Relaxed surfaces of MgScCrS4 (Imma)

Miller indices refer to the conventional cell with roughly a = 7.4 Å, b = 7.4 Å, c = 10.5 Å. A slab's termination, or an adsorbate's site, needn't be the most stable one. Unless it was free, the lattice is the bulk crystal's, which may come from another functional.

A (110) slab (8 Cr, 8 Mg, 32 S and 8 Sc atoms), relaxed in r2SCAN with the first 28 atoms held:
56
Lattice="10.4207 0 0 0 10.4256 0 0 0 24.172" pbc="T T F"
S 2.636 2.741 10.056
S 5.041 5.138 10.147
S 7.847 7.954 10.056
S 10.252 10.351 10.147
Sc 5.21 2.591 10.206
Cr 2.605 5.197 10.206
Sc 0 7.803 10.206
Cr 7.816 10.41 10.206
S 5.379 0.043 10.266
S 0.169 5.256 10.266
S 7.784 2.44 10.356
S 2.574 7.653 10.356
Mg 1.289 1.279 11.509
Mg 6.5 6.492 11.509
S 7.784 0.119 12.663
S 2.574 5.332 12.663
S 5.379 2.516 12.753
Cr 7.816 2.575 12.813
Sc 0 5.181 12.813
S 0.169 7.729 12.753
Cr 2.605 7.788 12.813
Sc 5.21 10.394 12.813
S 10.252 2.634 12.872
S 5.041 7.847 12.872
S 7.847 5.03 12.962
S 2.636 10.243 12.962
Mg 3.921 3.87 14.116
Mg 9.131 9.083 14.116
S 0.224 2.508 7.317
S 5.435 7.721 7.317
S 2.508 0.224 7.519
S 7.718 5.437 7.519
Sc 0.02 0.028 7.69
S 4.998 2.688 7.704
Sc 5.231 5.241 7.69
S 10.208 7.901 7.704
Cr 2.56 2.612 7.786
S 2.628 5.031 7.835
Cr 7.77 7.825 7.786
S 7.839 10.244 7.835
Mg 9.2 3.903 8.642
Mg 3.989 9.115 8.642
Sc 0.189 2.327 15.257
Cr 7.908 5.046 15.296
Sc 5.4 7.54 15.257
Cr 2.697 10.258 15.296
S 7.996 2.61 15.366
S 2.786 7.823 15.366
Mg 5.627 2.12 15.522
S 10.345 4.943 15.51
Mg 0.416 7.333 15.522
S 5.134 10.156 15.51
S 2.766 2.253 15.603
S 7.977 7.466 15.603
S 5.505 4.978 15.696
S 0.295 10.191 15.696

A (001) slab (8 Cr, 8 Mg, 32 S and 8 Sc atoms), relaxed in r2SCAN with the first 26 atoms held:
56
Lattice="7.3943 0 0 0 14.6992 0 0 0 25.3207" pbc="T T F"
Cr 1.849 1.837 11.345
S 0.213 3.675 11.313
S 3.485 3.675 11.313
Cr 1.849 5.512 11.345
Cr 1.849 9.187 11.345
S 0.213 11.024 11.313
S 3.485 11.024 11.313
Cr 1.849 12.862 11.345
S 0.213 0 11.376
S 3.485 0 11.376
S 0.213 7.35 11.376
S 3.485 7.35 11.376
Mg 5.546 3.675 12.66
Mg 5.546 11.024 12.66
S 1.849 1.754 13.781
S 1.849 5.596 13.781
S 1.849 9.103 13.781
S 1.849 12.946 13.781
Sc 0 0 13.95
Sc 3.697 0 13.95
Sc 0 7.35 13.95
Sc 3.697 7.35 13.95
S 5.546 1.754 14.119
S 5.546 5.596 14.119
S 5.546 9.103 14.119
S 5.546 12.946 14.119
S 5.548 1.832 8.446
S 5.547 12.868 8.442
S 5.547 5.306 8.503
S 5.547 9.393 8.503
S 1.85 1.778 8.816
S 1.85 12.924 8.812
Sc 3.717 3.691 8.885
Sc 7.378 3.692 8.883
S 1.85 5.345 8.874
S 1.85 9.356 8.864
Sc 3.714 11.006 8.885
Sc 7.38 11.006 8.885
Mg 3.857 14.696 8.954
Mg 7.239 14.696 8.952
Mg 5.547 7.352 9.84
Mg 1.608 3.563 15.343
Mg 1.89 11.036 15.396
Cr 5.596 1.689 16.392
Cr 5.42 5.52 16.408
Cr 5.597 9.384 16.398
Cr 5.581 12.883 16.395
S 3.968 0.004 16.509
S 7.168 0.015 16.511
S 7.21 7.23 16.58
S 3.995 7.51 16.566
S 6.906 3.685 16.706
S 4.03 11.074 16.673
S 7.165 11.083 16.68
S 3.45 4.188 16.854
Mg 2.015 6.192 16.874

A (121) slab (16 Cr, 16 Mg, 64 S and 16 Sc atoms), relaxed in r2SCAN with the first 44 atoms held:
112
Lattice="12.7518 0 0 4.2797 14.1056 0 0 0 27.4093" pbc="T T F"
Sc 2.14 3.177 11.473
Sc 8.516 3.177 11.473
Cr 3.21 6.703 11.473
Sc 4.28 10.229 11.473
Sc 10.656 10.229 11.473
Cr 5.35 13.756 11.473
Mg 5.312 0.283 11.862
Mg 7.451 7.336 11.862
S 4.243 4.551 12.069
S 6.383 11.604 12.069
S 3.012 0.904 12.244
S 5.152 7.957 12.244
S 9.665 1.07 12.347
S 11.804 8.123 12.347
S 10.619 4.329 12.431
S 12.759 11.381 12.431
Cr 11.704 2.208 13.047
Cr 13.844 9.26 13.047
S 0.036 0.087 13.662
S 13.743 3.345 13.747
S 2.176 7.139 13.662
S 15.883 10.398 13.747
S 7.643 3.511 13.849
S 9.783 10.564 13.849
S 8.552 6.917 14.024
S 10.692 13.969 14.024
Mg 5.344 4.132 14.231
Mg 7.484 11.185 14.231
Sc 2.14 1.239 14.621
Sc 8.516 1.239 14.621
Cr 9.586 4.765 14.621
Sc 4.28 8.291 14.621
Sc 10.656 8.291 14.621
Cr 11.725 11.818 14.621
Mg 13.827 5.398 15.011
Mg 15.967 12.451 15.011
S 10.619 2.613 15.218
S 12.759 9.666 15.218
S 11.528 6.019 15.393
S 13.668 13.072 15.393
S 5.429 6.185 15.495
S 7.568 13.238 15.495
S 4.243 2.39 15.58
S 6.383 9.443 15.58
S 12.012 0.004 7.126
S 14.151 7.057 7.126
S 5.832 0.345 7.302
S 7.972 7.398 7.302
S 6.517 3.804 7.769
S 8.657 10.857 7.769
Mg 3.872 0.905 8.449
Sc 8.543 5.226 8.423
Sc 2.355 5.405 8.411
Mg 6.012 7.957 8.449
Sc 10.683 12.279 8.423
Sc 4.495 12.458 8.411
Cr 7.423 1.687 8.505
Cr 9.563 8.739 8.505
Mg 11.01 0.977 9.045
S 9.467 2.904 9.043
S 10.704 6.645 8.97
Mg 13.15 8.03 9.046
S 11.607 9.957 9.043
S 12.844 13.698 8.97
S 3.268 3.114 9.063
S 5.407 10.166 9.063
S 4.418 6.352 9.323
S 6.558 13.405 9.323
Cr 5.362 4.188 9.87
Cr 7.502 11.241 9.87
S 6.336 2.067 10.535
S 8.476 9.12 10.535
S 7.386 5.313 10.6
S 13.988 5.522 10.621
S 9.525 12.366 10.6
S 16.128 12.575 10.621
S 12.764 1.774 10.832
S 14.903 8.826 10.832
Mg 11.612 6.04 11.126
Mg 13.752 13.093 11.126
Cr 5.308 0.298 16.241
Cr 7.447 7.351 16.241
S 8.537 5.228 16.788
S 10.677 12.281 16.788
S 7.396 1.369 16.955
S 1.219 1.519 16.981
S 9.536 8.422 16.955
S 3.359 8.571 16.98
S 2.272 5.001 17.072
S 4.411 12.054 17.072
Mg 11.628 2.042 17.521
Mg 13.768 9.095 17.521
Mg 6.937 3.618 17.61
Mg 9.077 10.671 17.61
Sc 12.905 13.321 17.75
Cr 3.19 2.835 17.818
Sc 10.765 6.268 17.75
Sc 4.437 6.357 17.758
Cr 5.33 9.888 17.819
Sc 6.577 13.41 17.758
S 4.265 0.701 18.373
S 6.405 7.754 18.373
S 10.637 0.163 18.724
S 12.776 7.215 18.724
S 11.359 4.114 18.753
S 5.005 4.169 18.776
S 7.145 11.222 18.776
S 13.499 11.166 18.753
Cr 13.516 4.916 18.86
Cr 15.656 11.969 18.86
S 2.013 3.391 19.776
S 4.153 10.444 19.776

A (001) slab (8 Cr, 8 Mg, 32 S and 8 Sc atoms), relaxed in r2SCAN:
56
Lattice="7.3496 0 0 0 14.7886 0 0 0 25.3833" pbc="T T F"
S 3.675 0.324 7.276
S 3.675 3.373 7.276
S 0 0.256 7.53
S 0 3.441 7.53
Cr 1.84 1.849 7.691
Cr 5.51 1.849 7.691
Mg 3.675 4.821 9.095
Mg 3.675 13.665 9.095
S 1.702 9.243 9.898
S 5.647 9.243 9.898
S 1.763 1.849 10.02
S 5.587 1.849 10.02
Sc 0 3.745 9.984
Sc 0 14.741 9.984
S 1.739 5.622 10.239
S 5.611 5.622 10.239
S 1.739 12.864 10.239
S 5.611 12.864 10.239
Sc 0 7.509 10.309
Sc 0 10.977 10.309
Mg 3.675 9.243 11.308
Mg 3.675 1.849 11.453
S 0 3.898 12.625
S 3.675 3.959 12.615
S 3.675 14.526 12.615
S 0 14.588 12.625
Cr 1.837 5.546 12.692
Cr 5.512 5.546 12.692
Cr 1.837 12.94 12.692
Cr 5.512 12.94 12.692
S 0 7.132 12.768
S 3.675 7.194 12.758
S 3.675 11.292 12.758
S 0 11.354 12.768
Mg 0 9.243 13.931
Mg 0 1.849 14.076
Sc 3.675 0.114 15.074
Sc 3.675 3.583 15.074
S 1.936 5.469 15.144
S 5.414 5.469 15.144
S 1.936 13.017 15.144
S 5.414 13.017 15.144
Sc 3.675 7.347 15.399
S 1.912 9.243 15.363
S 5.437 9.243 15.363
Sc 3.675 11.139 15.399
S 1.972 1.849 15.485
S 5.377 1.849 15.485
Mg 0 6.27 16.288
Mg 0 12.216 16.288
Cr 1.835 9.243 17.692
Cr 5.515 9.243 17.692
S 3.675 7.651 17.853
S 3.675 10.835 17.853
S 0 7.718 18.107
S 0 10.767 18.107
